Relaxed surfaces of LiAlSiTe4 (Pm)

Miller indices refer to the conventional cell with roughly a = 8.2 Å, b = 4.1 Å, c = 6.4 Å, beta = 88.6°. A slab's termination, or an adsorbate's site, needn't be the most stable one. Unless it was free, the lattice is the bulk crystal's, which may come from another functional.

A (001) slab (4 Al, 4 Li, 4 Si and 16 Te atoms), relaxed in r2SCAN+rVV10 with the first 10 atoms held:
28
Lattice="8.1429 0 0 0 8.2003 0 0 0 27.0204" pbc="T T F"
Te 0 2.015 11.928
Te 4.071 2.015 11.928
Te 0 5.809 12.08
Te 4.071 5.809 12.08
Li 0 8.031 13.51
Li 4.071 8.031 13.51
Te 2.036 3.628 15.111
Te 6.107 3.628 15.111
Te 2.036 7.823 15.273
Te 6.107 7.823 15.273
Li 0 1.84 8.164
Te 2.081 3.796 8.776
Te 6.062 3.796 8.776
Te 2.08 8.047 8.799
Te 6.063 8.047 8.799
Si 2.068 1.826 10.334
Si 6.075 1.826 10.334
Al 2.014 5.923 10.464
Al 6.129 5.923 10.464
Si 1.978 1.716 16.695
Si 6.165 1.716 16.695
Al 1.96 5.632 16.873
Al 6.182 5.632 16.873
Te 0 1.639 18.321
Te 4.071 1.836 18.265
Te 4.071 5.533 18.412
Te 0 5.726 18.522
Li 4.071 7.788 19.59

A (010) slab (8 Al, 8 Li, 8 Si and 32 Te atoms), relaxed in r2SCAN+rVV10:
56
Lattice="6.3832 0 0 0.5074 16.3927 0 0 0 30.5458" pbc="T T F"
Te 4.586 2.788 7.092
Li 1.017 2.349 7.343
Te 4.799 5.543 7.253
Te 2.073 8.165 8.579
Te 2.198 12.485 8.638
Te 1.915 0.078 8.83
Si 4.133 14.312 8.846
Si 3.289 5.987 9.226
Al 3.389 2.185 9.434
Te 1.593 4.153 9.473
Al 3.245 10.353 9.492
Li 0.301 8 10.788
Te 5.258 10.289 11.028
Li 0.633 16.245 10.96
Te 4.855 5.957 11.226
Te 5.204 14.191 11.256
Te 5.057 2.12 11.378
Te 1.979 12.397 13.021
Te 1.91 8.227 13.053
Al 3.627 10.338 13.114
Te 1.699 0.012 13.226
Si 3.627 14.283 13.208
Si 3.3 6.102 13.271
Al 3.365 2.129 13.369
Te 1.685 4.208 13.405
Te 5.226 10.335 15.135
Te 4.901 5.979 15.244
Li 6.623 8.083 15.212
Te 5.154 14.175 15.302
Li 6.877 16.28 15.334
Te 4.973 2.138 15.411
Te 1.939 12.405 17.141
Al 3.619 10.326 17.177
Si 3.373 6.087 17.338
Te 1.953 8.209 17.32
Si 3.553 14.298 17.275
Al 3.373 2.142 17.431
Te 1.657 0.031 17.493
Te 1.725 4.2 17.525
Te 5.31 10.316 19.168
Te 4.95 5.995 19.29
Te 5.109 14.153 19.319
Te 5.004 2.093 19.518
Li 0.379 8.049 19.585
Li 0.554 16.197 19.758
Al 2.991 2.157 21.054
Al 3.642 10.381 21.112
Te 1.847 12.349 21.072
Si 3.543 14.183 21.32
Si 3.879 6.115 21.7
Te 2.169 8.274 21.716
Te 1.944 4.288 21.907
Te 2.327 16.362 21.966
Li 1.271 10.545 23.203
Te 5.052 13.74 23.293
Te 4.84 10.985 23.454

A (001) slab (2 Al, 2 Li, 2 Si and 8 Te atoms), relaxed in r2SCAN+rVV10 with the first 7 atoms held:
14
Lattice="4.0715 0 0 0 8.2003 0 0 0 25.5906" pbc="T T F"
Si 2.036 1.914 10.323
Al 2.036 5.834 10.475
Te 0 2.015 11.928
Te 0 5.809 12.08
Li 0 8.031 13.51
Te 2.036 3.628 15.111
Te 2.036 7.823 15.273
Li 0 1.733 8.229
Te 2.036 3.826 8.655
Te 2.036 8.052 8.783
Si 2.036 1.716 16.723
Al 2.036 5.628 16.902
Te 0 1.642 18.311
Te 0 5.718 18.482

A (10-1) slab (3 Al, 3 Li, 3 Si and 12 Te atoms), relaxed in r2SCAN+rVV10 with the first 7 atoms held:
21
Lattice="4.0715 0 0 0 10.5465 0 0 0 27.9883" pbc="T T F"
Al 2.036 2.621 12.091
Te 2.036 5.319 12.154
Te 0 1.63 13.354
Te 2.036 8.606 14.447
Si 2.036 6.121 14.559
Li 0 2.534 15.836
Te 0 5.23 15.898
Te 2.036 9.565 7.149
Al 2.036 7.142 7.905
Te 0 5.559 8.043
Te 2.036 2.145 9.514
Si 2.036 10.211 9.575
Li 0 6.383 10.745
Te 0 9.174 10.848
Al 2.036 8.95 17.06
Te 2.036 1.197 17.174
Te 0 8.139 18.484
Li 0 0.188 18.737
Te 2.036 4.828 18.883
Si 2.036 2.526 19.482
Te 0 1.699 20.921

A (101) slab (3 Al, 3 Li, 3 Si and 12 Te atoms), relaxed in r2SCAN+rVV10 with the first 7 atoms held:
21
Lattice="4.0715 0 0 0 10.2348 0 0 0 28.1125" pbc="T T F"
Te 2.036 1.401 12.242
Al 2.036 4.059 12.354
Li 0 7.669 13.357
Te 0 5.04 13.624
Si 2.036 0.899 14.678
Te 2.036 8.605 14.865
Te 0 1.978 15.871
Te 2.036 7.411 7.182
Te 0 1.146 7.845
Al 2.036 9.802 8.163
Si 2.036 6.882 9.601
Te 2.036 4.337 9.731
Li 0 2.396 10.327
Te 0 8.227 10.631
Te 2.036 5.221 17.3
Al 2.036 7.846 17.496
Li 0 1.208 18.491
Te 0 8.786 18.779
Si 2.036 4.592 19.771
Te 2.036 2.135 19.999
Te 0 5.522 21.065
